Relaxed structures from a DFT study of a regular O atom near the interface of amorphous HfO2 on amorphous In2O3

They can include metastable forms and reference structures, such as a clean host or a free molecule. Learned potentials proposed many of the starting structures, and made any amorphous part.

A reaction's end (HHf40In52O158, charge +1), relaxed in r2SCAN:
251
Lattice="11 0 0 0 11 0 0 0 26.2338" pbc="T T T"
O 10.894 9.512 0.009
Hf 7.717 8.18 0.186
O 5.854 9.503 0.232
Hf 5.523 5.524 0.292
O 9.52 7.174 0.251
O 10.97 4.614 0.448
O 3.859 6.515 0.548
In 9.838 0.251 0.607
O 1.083 0.854 0.56
In 1.784 5.745 0.621
O 7.734 0.903 0.737
O 2.718 3.717 0.986
O 2.81 9.692 1.108
In 5.732 0.38 1.365
In 0.777 2.927 1.399
In 4.356 8.342 1.447
O 3.787 1.307 1.575
O 8.669 9.381 1.639
O 6.504 7.279 1.68
O 9.922 2.007 1.854
In 10.689 8.357 1.895
In 7.939 2.863 2.024
O 5.554 4.653 2.072
O 1.463 7.293 2.127
In 2.141 0.17 2.43
O 6.098 2.054 2.629
In 4.179 3.101 2.683
O 1.036 4.796 2.913
O 8.208 4.681 3.13
O 0.199 10.216 3.08
O 5.611 10.154 3.165
O 1.395 1.975 3.286
In 7.454 9.121 3.269
In 6.437 5.949 3.448
O 4.24 7.492 3.411
In 10.145 5.335 3.585
O 9.848 7.426 3.648
In 2.351 6.459 3.809
In 10.313 1.404 3.865
O 8.273 1.926 4.051
O 3.501 4.522 4.189
In 6.356 0.924 4.518
O 7.016 7.6 4.537
O 2.724 10.556 4.453
O 4.359 2.004 4.618
O 10.415 3.418 4.689
In 1.558 3.626 4.68
In 4.268 9.038 4.859
O 7.884 10.364 4.892
In 0.85 9.638 5.04
O 2.242 8.062 5.319
In 8.314 3.584 5.417
O 6.417 5.011 5.413
O 1.264 5.603 5.607
In 8.849 7.495 5.576
O 10.73 0.472 5.675
O 9.256 5.489 5.731
In 4.814 3.706 5.797
In 3.236 0.893 6.072
O 5.152 10.677 6.116
O 6.721 2.378 6.162
O 10.301 8.853 6.326
O 1.835 2.604 6.475
In 8.986 10.59 6.588
O 4.626 7.894 6.66
In 2.657 6.72 7
In 10.761 4.953 7.095
In 6.022 6.3 7.143
O 4.187 5.169 7.244
O 7.594 7.841 7.228
O 4.245 2.32 7.44
O 9.674 3.06 7.397
In 0.355 1.507 7.53
O 1.967 10.924 7.482
In 6.033 1.323 7.793
In 5.791 9.278 7.864
O 7.452 10.744 8.058
O 1.608 5.066 8.168
O 10.181 6.622 8.367
In 10.995 8.813 8.36
O 10.187 10.916 8.358
In 2.954 3.564 8.494
O 7.302 5.112 8.592
O 1.745 7.749 8.605
O 4.766 10.896 8.924
O 5.931 7.587 9.139
In 8.213 7.077 9.152
In 8.692 3.408 9.295
In 2.715 0.287 9.447
O 1.509 2.087 9.36
O 6.645 2.336 9.537
H 2.031 8.861 9.673
In 0.786 5.982 9.824
O 9.463 8.799 9.78
O 10.474 4.301 9.857
In 8.651 10.767 9.991
O 4.025 4.086 10.182
In 6.022 4.414 10.158
O 1.759 9.614 10.302
O 9.341 1.751 10.587
In 5.615 0.753 10.765
O 6.678 9.941 10.839
In 0.358 2.848 11.082
O 3.627 0.976 11.233
O 7.886 7.214 11.245
In 5.647 7.914 11.195
O 7.839 4.207 11.251
O 3.514 7.332 11.301
O 1.632 4.731 11.52
O 0.406 7.132 11.484
O 5.716 5.8 11.742
In 9.619 8.222 11.895
In 3.645 5.322 11.979
In 1.975 8.456 12.095
O 9.005 10.265 12.092
In 8.28 2.542 12.391
O 6.676 1.203 12.454
O 1.067 1.675 12.762
O 10.208 3.652 12.815
In 7.654 5.745 12.786
In 3.141 2.072 12.92
In 0.2 5.478 13.013
O 4.399 3.647 13.144
O 5.819 8.627 13.19
In 7.096 10.261 13.166
O 0.212 9.011 13.316
O 9.473 6.736 13.468
O 3.166 9.068 13.638
In 10.221 10.8 13.682
O 9.258 1.596 14.009
O 7.206 3.529 14.132
O 3.994 6.067 14.193
O 1.482 4.085 14.287
O 3.7 0.975 14.583
Hf 0.157 2.649 14.562
O 6.684 6.045 14.606
O 0.833 6.535 14.73
O 8.819 9.351 14.665
Hf 5.369 4.327 14.819
Hf 4.565 8.076 14.779
In 2.266 10.45 14.878
O 6.904 0.347 15.117
O 0.515 0.553 15.153
Hf 10.471 7.992 15.208
Hf 2.43 5.53 15.549
Hf 7.942 2.233 15.596
O 9.687 3.636 15.628
O 6.253 8.466 15.839
O 1.21 8.868 15.761
O 3.576 3.866 15.932
O 3.892 9.76 16.132
Hf 4.94 0.635 16.208
O 5.904 2.621 16.233
O 9.242 6.53 16.287
O 3.367 7.206 16.364
Hf 7.165 6.831 16.475
Hf 8.067 10.076 16.503
O 9.144 0.831 16.558
O 0.907 2.458 16.587
O 5.698 5.363 16.728
O 10.035 9.357 16.909
Hf 9.411 4.719 17.286
Hf 0.097 0.796 17.416
O 1.731 5.079 17.385
Hf 2.294 8.545 17.422
O 8.043 3.228 17.463
O 6.272 10.752 17.484
O 3.655 1.191 17.617
Hf 2.568 3.142 17.655
O 7.833 8.37 17.786
O 1.524 10.439 17.891
Hf 6.251 3.991 18.017
O 0.666 7.504 18.13
O 7.668 5.611 18.251
O 4.405 3.452 18.556
O 10.613 4.46 18.796
Hf 9.929 8.63 18.83
O 8.489 10.394 18.808
O 10.077 1.586 19.032
O 1.495 1.698 18.954
Hf 6.574 9.689 19.135
O 3.174 9.065 19.236
Hf 2.93 0.176 19.385
Hf 1.21 5.845 19.379
O 5.835 7.854 19.389
O 2.136 3.913 19.644
O 3.15 6.294 19.569
O 9.075 7.188 19.903
O 4.975 10.754 19.896
Hf 0.243 2.946 20.143
O 6.137 4.483 20.084
Hf 7.154 6.413 20.216
O 10.507 9.917 20.252
Hf 8.946 0.612 20.423
Hf 4.094 3.684 20.527
Hf 4.035 7.673 20.535
O 7.211 1.81 20.583
O 0.519 7.435 20.654
O 3.664 1.72 20.789
O 7.195 10.25 21.05
O 0.293 4.926 21.191
O 1.933 10.765 21.212
O 9.588 2.498 21.34
O 8.431 5.145 21.298
Hf 5.632 0.791 21.535
O 5.494 6.652 21.532
Hf 0.861 9.109 21.738
Hf 7.458 3.494 21.829
Hf 9.907 6.541 21.842
O 1.093 2.481 22.002
O 3.205 4.742 21.982
O 7.811 7.61 21.979
O 5.38 2.862 22.145
O 2.793 8.056 22.067
O 9.335 0.134 22.367
O 10.024 8.535 22.638
O 4.264 10.924 22.716
Hf 2.482 1.071 22.822
Hf 8.058 9.569 22.876
Hf 1.325 4.457 23.033
O 6.478 4.778 23.213
O 0.63 6.459 23.236
Hf 10.243 1.794 23.282
Hf 6.536 6.795 23.388
O 6.79 0.328 23.496
O 8.226 2.78 23.505
Hf 4.452 4.41 23.61
O 6.187 8.828 23.647
O 0.823 0.598 23.82
O 3.001 2.835 23.812
O 1.17 9.038 23.825
O 9.172 6.299 23.889
O 10.765 3.663 24.025
O 4.606 6.433 24.023
Hf 2.648 7.315 24.032
O 2.515 5.241 24.505
Hf 5.047 10.312 24.524
Hf 10.485 7.883 24.683
O 8.607 9.044 24.793
O 3.154 0.44 24.856
O 3.544 8.926 24.908
O 9.364 1.118 25.006
Hf 7.445 1.787 25.092
In 9.408 4.772 25.329
O 6.901 6.569 25.447
O 4.979 3.898 25.511
O 5.496 1.151 25.56
O 1.289 7.386 25.619
Hf 1.802 10.097 25.554
In 3.543 2.26 25.865
O 7.863 3.601 26.18

A reaction's end (HHf40In52O158, charge +1), relaxed in r2SCAN:
251
Lattice="11 0 0 0 11 0 0 0 26.2338" pbc="T T T"
O 10.88 9.499 0.009
Hf 7.721 8.14 0.207
Hf 5.628 5.454 0.337
O 9.529 7.147 0.255
O 5.835 9.459 0.271
O 10.994 4.584 0.432
In 1.828 5.693 0.525
O 3.93 6.418 0.521
In 9.832 0.241 0.619
O 1.067 0.838 0.571
O 7.731 0.885 0.744
O 2.728 3.68 0.997
O 2.782 9.679 1.107
In 5.733 0.339 1.394
In 0.772 2.912 1.418
In 4.292 8.28 1.365
O 3.788 1.27 1.597
O 6.559 7.154 1.649
O 8.677 9.339 1.664
O 9.914 1.986 1.887
In 10.736 8.322 1.882
In 7.936 2.853 2.05
O 1.524 7.238 2.046
O 5.603 4.586 2.121
In 2.129 0.148 2.446
O 6.107 2.007 2.653
In 4.195 3.06 2.704
O 1.044 4.759 2.924
O 8.273 4.686 3.099
O 0.214 10.173 3.078
O 5.644 10.163 3.24
O 1.385 1.947 3.295
In 7.491 9.15 3.319
O 4.263 7.497 3.355
In 6.517 5.922 3.455
In 10.179 5.328 3.632
In 2.379 6.419 3.744
O 10.059 7.453 3.746
In 10.304 1.399 3.903
O 8.266 1.946 4.091
O 3.519 4.502 4.195
O 7.167 7.559 4.515
O 2.695 10.533 4.497
In 6.361 0.918 4.561
O 4.348 1.972 4.651
O 10.437 3.401 4.744
In 1.584 3.588 4.675
In 4.259 9.027 4.819
In 0.82 9.568 5.039
O 7.917 10.371 4.95
O 2.26 8.003 5.274
O 6.448 4.984 5.414
In 8.328 3.573 5.478
O 1.287 5.557 5.596
In 8.982 7.529 5.629
O 10.728 0.449 5.692
O 9.271 5.498 5.72
In 4.837 3.675 5.81
In 3.205 0.845 6.126
O 6.708 2.368 6.205
O 5.114 10.655 6.155
O 1.843 2.556 6.468
O 10.425 8.87 6.516
O 4.653 7.859 6.594
In 9.01 10.54 6.664
In 2.712 6.622 6.897
In 10.778 4.949 7.077
In 6.08 6.311 7.124
O 4.241 5.14 7.247
O 7.643 7.866 7.203
O 9.638 3.101 7.402
In 0.321 1.58 7.524
O 4.216 2.293 7.463
O 1.872 10.847 7.58
In 6.012 1.325 7.844
In 5.754 9.299 7.839
O 7.418 10.738 8.075
O 1.633 5.075 8.17
O 10.117 0.108 8.404
O 10.237 6.537 8.382
In 2.97 3.566 8.534
O 7.331 5.148 8.59
O 1.913 7.731 8.579
In 0.34 9.261 8.571
O 4.712 10.907 8.976
In 8.327 7.141 9.09
O 5.924 7.616 9.076
In 8.661 3.424 9.314
H 2.598 7.915 9.255
O 1.507 2.127 9.358
In 2.671 0.311 9.559
O 6.617 2.384 9.561
O 9.57 8.864 9.708
In 0.72 5.911 9.835
O 10.463 4.237 9.893
In 8.618 10.789 10.011
In 6.022 4.503 10.147
O 4.032 4.175 10.183
O 1.41 9.876 10.355
O 9.289 1.779 10.634
In 5.584 0.81 10.812
O 6.658 9.992 10.831
In 0.32 2.793 11.106
O 3.477 7.453 11.088
In 5.651 8.008 11.119
O 7.913 7.287 11.163
O 3.609 1.076 11.293
O 7.805 4.267 11.282
O 1.639 4.738 11.531
O 0.438 7.141 11.455
O 5.692 5.922 11.7
In 9.665 8.261 11.831
In 3.63 5.435 11.947
In 1.947 8.603 11.929
O 8.991 10.273 12.078
In 8.251 2.597 12.425
O 6.684 1.213 12.48
In 7.628 5.865 12.739
O 1.026 1.648 12.78
O 10.202 3.672 12.836
In 3.083 2.197 12.975
In 0.197 5.497 13.003
O 4.417 3.721 13.109
O 5.804 8.649 13.149
In 7.107 10.269 13.184
O 0.199 9.027 13.298
O 9.467 6.783 13.419
O 3.132 9.082 13.547
In 10.235 10.835 13.635
O 9.244 1.609 14.02
O 3.929 6.127 14.122
O 7.186 3.512 14.165
O 1.513 4.05 14.256
O 3.664 1.021 14.583
Hf 0.134 2.662 14.577
O 6.653 6.051 14.568
O 8.796 9.389 14.647
Hf 4.529 8.111 14.725
Hf 5.376 4.33 14.803
O 0.769 6.49 14.77
In 2.243 10.463 14.803
O 6.883 0.362 15.129
O 0.496 0.562 15.16
Hf 10.448 8.014 15.175
Hf 2.422 5.539 15.528
Hf 7.928 2.231 15.618
O 9.673 3.647 15.641
O 1.197 8.88 15.719
O 6.228 8.476 15.793
O 3.574 3.882 15.914
O 3.864 9.775 16.068
Hf 4.919 0.645 16.194
O 5.887 2.626 16.248
O 9.197 6.542 16.255
O 3.359 7.217 16.332
Hf 7.133 6.851 16.454
Hf 8.052 10.081 16.495
O 9.132 0.832 16.574
O 0.897 2.476 16.587
O 5.686 5.372 16.706
O 10.013 9.336 16.89
Hf 9.386 4.746 17.281
Hf 0.09 0.811 17.411
O 1.74 5.089 17.376
Hf 2.274 8.559 17.38
O 8.03 3.242 17.475
O 6.244 10.747 17.481
O 3.645 1.19 17.617
Hf 2.562 3.154 17.648
O 7.803 8.381 17.764
O 1.495 10.44 17.887
Hf 6.233 4.004 18.007
O 0.661 7.509 18.107
O 7.641 5.629 18.242
O 4.391 3.461 18.552
O 10.603 4.475 18.78
Hf 9.925 8.635 18.823
O 8.481 10.392 18.808
O 1.486 1.707 18.947
O 10.066 1.591 19.036
Hf 6.566 9.693 19.129
O 3.169 9.074 19.19
Hf 2.917 0.18 19.374
Hf 1.203 5.852 19.36
O 5.826 7.858 19.365
O 2.123 3.919 19.638
O 3.141 6.296 19.566
O 9.05 7.209 19.897
O 4.959 10.742 19.909
Hf 0.229 2.956 20.136
O 6.127 4.481 20.081
Hf 7.138 6.415 20.209
O 10.497 9.927 20.248
Hf 8.939 0.611 20.427
Hf 4.085 3.688 20.525
Hf 4.022 7.696 20.501
O 7.202 1.81 20.593
O 0.494 7.446 20.626
O 3.662 1.722 20.781
O 7.187 10.251 21.057
O 0.278 4.929 21.182
O 1.924 10.772 21.206
O 9.577 2.501 21.346
O 8.424 5.146 21.284
Hf 5.62 0.792 21.534
O 5.476 6.669 21.497
Hf 0.847 9.116 21.723
Hf 7.447 3.5 21.832
Hf 9.897 6.542 21.832
O 1.087 2.486 21.994
O 3.191 4.734 21.986
O 7.799 7.602 21.992
O 2.78 8.088 22.033
O 5.369 2.864 22.149
O 9.326 0.134 22.375
O 10.014 8.534 22.632
O 4.258 10.935 22.729
Hf 2.469 1.076 22.821
Hf 8.05 9.567 22.883
Hf 1.316 4.457 23.018
O 6.457 4.795 23.196
O 0.663 6.477 23.193
Hf 10.23 1.8 23.287
Hf 6.474 6.816 23.367
O 6.787 0.335 23.52
O 8.207 2.79 23.518
Hf 4.44 4.406 23.617
O 6.165 8.846 23.638
O 0.813 0.611 23.826
O 2.996 2.829 23.818
O 1.16 9.053 23.811
O 9.231 6.284 23.891
O 4.55 6.449 23.942
O 10.757 3.668 24.015
Hf 2.626 7.323 23.989
O 2.495 5.236 24.517
Hf 5.033 10.314 24.531
Hf 10.48 7.878 24.673
O 8.593 9.021 24.798
O 3.143 0.435 24.864
O 3.532 8.915 24.917
O 9.358 1.136 25.022
Hf 7.432 1.782 25.102
In 9.411 4.767 25.344
O 6.891 6.566 25.405
O 4.995 3.877 25.505
O 5.49 1.125 25.592
O 1.288 7.385 25.596
Hf 1.784 10.097 25.55
In 3.551 2.243 25.877
O 7.827 3.629 26.205

A reaction's end (HHf40In52O158, charge +1), relaxed in HSE06:
251
Lattice="11 0 0 0 11 0 0 0 26.2338" pbc="T T T"
O 10.884 9.51 0.029
Hf 7.71 8.144 0.222
Hf 5.499 5.558 0.314
O 9.508 7.186 0.296
O 5.801 9.489 0.273
O 10.966 4.573 0.45
In 9.832 0.243 0.614
O 1.065 0.867 0.561
O 3.815 6.513 0.551
O 7.737 0.869 0.736
In 1.751 5.724 0.661
O 2.706 3.704 0.987
O 2.762 9.724 1.101
In 5.729 0.385 1.376
In 0.774 2.904 1.393
In 4.268 8.35 1.413
O 3.789 1.32 1.587
O 6.471 7.198 1.639
O 8.642 9.358 1.678
O 9.921 1.977 1.874
In 10.685 8.36 1.911
In 7.957 2.85 2.021
O 5.542 4.662 2.086
O 1.455 7.292 2.128
In 2.127 0.187 2.432
O 6.114 2.065 2.616
In 4.188 3.117 2.68
O 1.038 4.811 2.912
O 8.249 4.679 3.092
O 0.205 10.21 3.089
O 5.634 10.23 3.205
O 1.381 1.988 3.285
In 7.447 9.201 3.314
In 6.526 5.929 3.418
O 4.18 7.608 3.39
In 10.16 5.334 3.589
O 9.916 7.411 3.679
In 2.346 6.497 3.816
In 10.318 1.438 3.889
O 8.282 1.966 4.067
O 3.49 4.552 4.177
In 6.356 0.976 4.522
O 7.081 7.598 4.475
O 2.705 10.598 4.469
O 4.371 2.06 4.617
O 10.431 3.438 4.704
In 1.569 3.651 4.669
In 4.237 9.095 4.865
O 7.877 10.418 4.927
In 0.841 9.658 5.038
O 2.227 8.089 5.336
In 8.333 3.592 5.444
O 6.421 5.046 5.401
O 1.278 5.62 5.614
In 8.87 7.49 5.567
O 10.726 0.484 5.681
O 9.261 5.488 5.734
In 4.81 3.765 5.782
In 3.243 0.946 6.068
O 5.139 10.732 6.114
O 6.728 2.416 6.162
O 10.292 8.871 6.325
O 1.827 2.625 6.459
O 4.643 7.954 6.646
In 8.992 10.605 6.605
In 2.649 6.753 7.003
In 10.775 4.967 7.086
In 6.019 6.345 7.126
O 4.186 5.237 7.218
O 7.604 7.834 7.205
O 4.255 2.39 7.421
O 9.694 3.089 7.42
In 0.374 1.514 7.534
O 1.999 10.989 7.492
In 6.03 1.361 7.775
In 5.79 9.326 7.857
O 7.451 10.774 8.053
O 1.606 5.084 8.177
O 10.173 6.619 8.37
In 10.968 8.799 8.351
O 10.199 10.921 8.355
In 2.955 3.592 8.495
O 7.296 5.143 8.601
O 1.724 7.773 8.592
O 4.776 10.944 8.904
In 8.202 7.097 9.14
O 5.943 7.647 9.126
In 8.706 3.422 9.313
O 1.523 2.114 9.361
In 2.73 0.316 9.45
O 6.65 2.364 9.516
H 2.037 8.893 9.666
In 0.769 5.986 9.826
O 9.461 8.813 9.775
O 10.473 4.308 9.892
In 8.658 10.773 10.002
In 6.032 4.428 10.149
O 4.038 4.129 10.156
O 1.808 9.637 10.307
O 9.332 1.753 10.586
In 5.642 0.78 10.734
O 6.681 9.968 10.819
In 0.384 2.872 11.093
O 3.668 1.006 11.209
O 7.895 7.231 11.228
In 5.641 7.926 11.181
O 7.83 4.205 11.266
O 3.523 7.344 11.317
O 1.636 4.767 11.523
O 0.408 7.153 11.468
O 5.724 5.82 11.714
In 9.625 8.223 11.894
In 3.656 5.335 11.965
In 1.971 8.462 12.084
O 8.986 10.248 12.114
O 6.687 1.209 12.431
In 8.29 2.543 12.398
O 1.132 1.738 12.75
O 10.219 3.65 12.816
In 7.656 5.77 12.754
In 3.195 2.054 12.914
In 0.207 5.481 13.015
O 4.394 3.664 13.129
In 7.065 10.274 13.139
O 5.803 8.646 13.167
O 0.198 9.011 13.313
O 9.482 6.721 13.441
O 3.146 9.08 13.623
In 10.166 10.755 13.744
O 9.272 1.586 14
O 7.194 3.465 14.142
O 4.007 6.067 14.194
O 1.459 4.11 14.307
Hf 0.169 2.641 14.542
O 3.716 0.958 14.578
O 6.723 5.989 14.586
O 0.852 6.548 14.714
O 8.822 9.306 14.686
Hf 5.385 4.309 14.811
Hf 4.542 8.079 14.766
In 2.267 10.449 14.87
O 6.915 0.318 15.11
O 0.523 0.547 15.123
Hf 10.479 7.971 15.215
Hf 2.44 5.522 15.541
Hf 7.95 2.207 15.599
O 9.686 3.596 15.638
O 6.235 8.418 15.812
O 1.201 8.884 15.764
O 3.586 3.859 15.925
O 3.884 9.755 16.121
Hf 4.945 0.62 16.212
O 5.91 2.594 16.244
O 9.244 6.496 16.282
O 3.353 7.214 16.348
O 9.16 0.793 16.549
Hf 7.168 6.806 16.459
Hf 8.072 10.046 16.51
O 0.927 2.439 16.573
O 5.711 5.338 16.708
O 10.024 9.306 16.926
Hf 9.405 4.692 17.283
Hf 0.107 0.796 17.415
O 1.748 5.066 17.38
Hf 2.287 8.546 17.416
O 8.038 3.205 17.465
O 6.277 10.723 17.478
O 3.657 1.171 17.616
Hf 2.577 3.133 17.647
O 7.806 8.348 17.775
O 1.512 10.43 17.908
Hf 6.251 3.973 18.01
O 0.67 7.488 18.124
O 7.66 5.59 18.246
O 4.41 3.431 18.559
O 10.621 4.44 18.78
O 8.49 10.361 18.816
O 1.504 1.694 18.946
Hf 9.937 8.606 18.853
O 10.088 1.559 19.034
Hf 6.574 9.67 19.136
O 3.185 9.065 19.222
Hf 2.931 0.166 19.39
Hf 1.211 5.829 19.366
O 5.832 7.844 19.412
O 2.144 3.903 19.637
O 3.133 6.309 19.567
O 9.039 7.189 19.918
O 4.984 10.741 19.905
Hf 0.25 2.932 20.139
O 6.136 4.461 20.083
Hf 7.141 6.393 20.23
O 10.501 9.905 20.27
Hf 8.958 0.582 20.432
Hf 4.101 3.656 20.529
Hf 4.02 7.676 20.538
O 7.223 1.789 20.611
O 0.477 7.434 20.632
O 3.665 1.695 20.799
O 7.202 10.229 21.057
O 0.29 4.907 21.175
O 1.932 10.741 21.22
O 9.612 2.454 21.342
O 8.429 5.125 21.3
Hf 5.646 0.766 21.545
O 5.472 6.644 21.529
Hf 7.445 3.483 21.844
Hf 9.901 6.524 21.849
Hf 0.849 9.088 21.753
O 1.107 2.465 21.996
O 3.212 4.714 21.973
O 7.802 7.572 22.017
O 5.383 2.841 22.143
O 2.769 8.054 22.066
O 9.332 0.104 22.38
O 10.01 8.505 22.653
O 4.269 10.92 22.73
Hf 2.499 1.067 22.813
Hf 8.049 9.546 22.892
Hf 1.332 4.444 23.009
O 6.457 4.778 23.202
O 0.663 6.453 23.186
Hf 10.252 1.765 23.279
Hf 6.476 6.8 23.393
O 6.789 0.31 23.509
O 8.234 2.763 23.509
Hf 4.435 4.402 23.622
O 6.161 8.831 23.644
O 0.843 0.576 23.818
O 3.016 2.82 23.815
O 1.138 9.012 23.85
O 9.244 6.252 23.927
O 10.785 3.627 24.012
O 4.569 6.433 24.025
Hf 2.604 7.298 24.041
O 2.512 5.219 24.477
Hf 5.027 10.302 24.543
Hf 10.463 7.858 24.706
O 8.578 9.001 24.806
O 3.161 0.455 24.867
O 3.499 8.933 24.917
O 9.376 1.093 25.006
Hf 7.457 1.754 25.095
In 9.432 4.694 25.308
O 6.882 6.563 25.43
O 4.98 3.91 25.524
Hf 1.773 10.138 25.534
O 5.503 1.138 25.574
O 1.242 7.307 25.617
In 3.565 2.268 25.873
O 7.903 3.55 26.181

A reaction's end (HHf40In52O158, charge +1), relaxed in HSE06:
251
Lattice="11 0 0 0 11 0 0 0 26.2338" pbc="T T T"
O 10.869 9.505 0.023
Hf 7.72 8.112 0.241
O 9.524 7.163 0.29
O 5.78 9.442 0.311
O 10.995 4.549 0.432
Hf 5.611 5.487 0.366
In 1.807 5.669 0.536
O 3.901 6.425 0.523
In 9.822 0.236 0.627
O 1.045 0.861 0.571
O 7.734 0.856 0.742
O 2.719 3.669 0.999
O 2.714 9.723 1.091
In 4.172 8.305 1.318
In 5.733 0.338 1.407
In 0.769 2.895 1.417
O 3.792 1.282 1.614
O 6.588 7.073 1.634
O 8.656 9.328 1.696
O 9.913 1.957 1.911
In 10.742 8.325 1.893
In 7.955 2.84 2.049
O 1.523 7.231 2.03
O 5.599 4.595 2.143
In 2.112 0.168 2.45
O 6.128 2.013 2.641
In 4.213 3.072 2.707
O 1.048 4.773 2.931
O 8.322 4.676 3.061
O 0.233 10.155 3.089
O 1.373 1.96 3.296
O 4.202 7.606 3.311
O 5.67 10.22 3.276
In 6.615 5.896 3.441
In 7.492 9.202 3.357
In 10.196 5.327 3.64
In 2.382 6.449 3.736
O 10.103 7.436 3.759
In 10.307 1.436 3.931
O 8.275 1.985 4.113
O 3.515 4.526 4.188
O 7.226 7.558 4.475
O 2.689 10.566 4.512
In 6.37 0.96 4.564
O 4.368 2.02 4.652
In 1.599 3.61 4.668
O 10.457 3.418 4.766
In 4.244 9.07 4.811
In 0.826 9.584 5.043
O 7.918 10.412 4.974
O 2.258 8.016 5.275
O 6.465 5.009 5.412
In 8.35 3.58 5.515
O 1.304 5.566 5.609
In 9.011 7.525 5.621
O 10.724 0.458 5.695
O 9.286 5.498 5.718
In 4.844 3.722 5.801
In 3.217 0.886 6.121
O 6.714 2.4 6.207
O 5.108 10.704 6.155
O 1.839 2.562 6.449
O 10.429 8.886 6.513
O 4.68 7.909 6.568
In 9.02 10.545 6.674
In 2.714 6.645 6.888
In 10.798 4.96 7.071
In 6.086 6.349 7.116
O 4.25 5.196 7.223
O 7.67 7.849 7.188
O 9.66 3.125 7.423
In 0.339 1.587 7.522
O 4.225 2.349 7.45
O 1.886 10.887 7.583
In 6.013 1.351 7.823
In 5.753 9.338 7.826
O 7.423 10.758 8.067
O 1.64 5.09 8.186
O 10.128 0.121 8.401
O 10.229 6.508 8.394
In 2.976 3.589 8.54
O 1.905 7.764 8.539
O 7.326 5.167 8.602
In 0.351 9.297 8.577
O 4.723 10.941 8.948
In 8.337 7.153 9.077
O 5.931 7.665 9.054
H 2.577 7.941 9.222
In 8.674 3.433 9.331
O 1.525 2.145 9.358
In 2.688 0.331 9.549
O 6.626 2.397 9.539
O 9.588 8.879 9.706
In 0.703 5.904 9.843
O 10.462 4.232 9.93
In 8.629 10.788 10.02
In 6.033 4.508 10.14
O 4.048 4.198 10.17
O 1.455 9.879 10.336
O 9.285 1.776 10.635
In 5.619 0.817 10.772
O 6.664 10 10.804
In 0.343 2.807 11.118
O 7.929 7.293 11.141
O 3.483 7.461 11.097
In 5.647 8.013 11.097
O 3.657 1.074 11.261
O 7.794 4.255 11.297
O 0.439 7.157 11.44
O 1.643 4.775 11.537
O 5.7 5.937 11.674
In 9.67 8.261 11.829
In 3.639 5.447 11.937
In 1.943 8.604 11.915
O 8.969 10.254 12.1
In 8.259 2.587 12.429
O 6.689 1.208 12.454
In 7.631 5.88 12.709
O 1.108 1.722 12.769
O 10.209 3.669 12.838
In 3.157 2.158 12.949
In 0.203 5.497 13.009
O 4.409 3.734 13.101
O 5.78 8.665 13.121
In 7.072 10.273 13.162
O 0.18 9.027 13.297
O 9.472 6.766 13.395
O 3.106 9.098 13.53
In 10.161 10.779 13.716
O 9.256 1.598 14.012
O 3.932 6.132 14.116
O 7.173 3.446 14.172
O 1.477 4.094 14.286
O 6.688 5.992 14.546
O 3.683 1.001 14.575
Hf 0.148 2.656 14.553
Hf 4.5 8.114 14.708
O 8.784 9.345 14.665
Hf 5.39 4.308 14.797
O 0.783 6.511 14.761
In 2.238 10.466 14.792
O 6.891 0.334 15.124
O 0.502 0.561 15.128
Hf 10.45 7.989 15.183
Hf 2.427 5.533 15.522
Hf 7.936 2.205 15.622
O 9.67 3.604 15.654
O 1.181 8.903 15.723
O 6.202 8.427 15.759
O 3.581 3.878 15.907
O 3.848 9.773 16.059
Hf 4.921 0.63 16.199
O 5.891 2.599 16.259
O 9.192 6.506 16.251
O 3.342 7.229 16.315
Hf 7.129 6.827 16.436
Hf 8.051 10.051 16.505
O 9.148 0.792 16.566
O 0.919 2.461 16.571
O 5.695 5.346 16.686
O 9.99 9.27 16.904
Hf 9.376 4.719 17.279
Hf 0.1 0.821 17.412
O 1.756 5.08 17.375
Hf 2.267 8.568 17.37
O 8.022 3.219 17.478
O 6.245 10.723 17.476
O 3.643 1.172 17.617
Hf 2.569 3.15 17.641
O 7.758 8.36 17.751
O 1.474 10.435 17.908
Hf 6.23 3.987 18.002
O 0.669 7.497 18.101
O 7.629 5.609 18.238
O 4.394 3.441 18.558
O 10.609 4.46 18.766
Hf 9.939 8.613 18.849
O 8.482 10.358 18.814
O 1.492 1.709 18.94
O 10.073 1.572 19.037
Hf 6.563 9.676 19.131
O 3.174 9.076 19.178
Hf 1.204 5.841 19.348
Hf 2.915 0.175 19.381
O 5.817 7.853 19.39
O 2.129 3.914 19.634
O 3.126 6.308 19.572
O 9.012 7.213 19.908
O 4.964 10.733 19.919
Hf 0.233 2.947 20.134
O 6.121 4.465 20.081
Hf 7.122 6.4 20.22
O 10.492 9.922 20.264
Hf 8.947 0.587 20.434
Hf 4.087 3.668 20.529
Hf 4.007 7.701 20.506
O 7.211 1.795 20.618
O 0.448 7.451 20.601
O 3.659 1.704 20.794
O 7.192 10.237 21.061
O 0.273 4.915 21.168
O 1.92 10.757 21.215
O 9.599 2.461 21.347
O 8.417 5.131 21.286
Hf 5.633 0.773 21.544
O 5.455 6.663 21.495
Hf 0.832 9.102 21.735
Hf 7.43 3.494 21.847
Hf 9.887 6.531 21.839
O 1.097 2.477 21.992
O 3.193 4.711 21.983
O 7.787 7.57 22.026
O 2.754 8.092 22.031
O 5.369 2.849 22.148
O 9.322 0.11 22.385
O 9.998 8.509 22.643
O 4.259 10.935 22.742
Hf 2.487 1.081 22.813
Hf 8.04 9.549 22.898
Hf 1.317 4.45 23.001
O 0.687 6.474 23.145
O 6.435 4.798 23.19
Hf 10.235 1.777 23.285
Hf 6.421 6.823 23.374
O 6.781 0.321 23.529
O 8.212 2.774 23.519
Hf 4.422 4.404 23.633
O 6.139 8.852 23.634
O 0.832 0.597 23.828
O 3.007 2.823 23.825
O 1.127 9.037 23.829
O 9.287 6.244 23.925
O 4.51 6.452 23.937
O 10.77 3.64 24.004
Hf 2.586 7.317 23.995
O 2.483 5.223 24.503
Hf 5.014 10.309 24.547
Hf 10.457 7.864 24.694
O 8.568 8.988 24.806
O 3.153 0.458 24.872
O 3.485 8.929 24.929
O 9.366 1.115 25.022
Hf 7.443 1.757 25.107
In 9.433 4.702 25.328
O 6.863 6.572 25.395
O 4.999 3.892 25.519
Hf 1.744 10.155 25.521
O 5.499 1.113 25.607
O 1.245 7.32 25.588
In 3.575 2.253 25.889
O 7.871 3.58 26.205
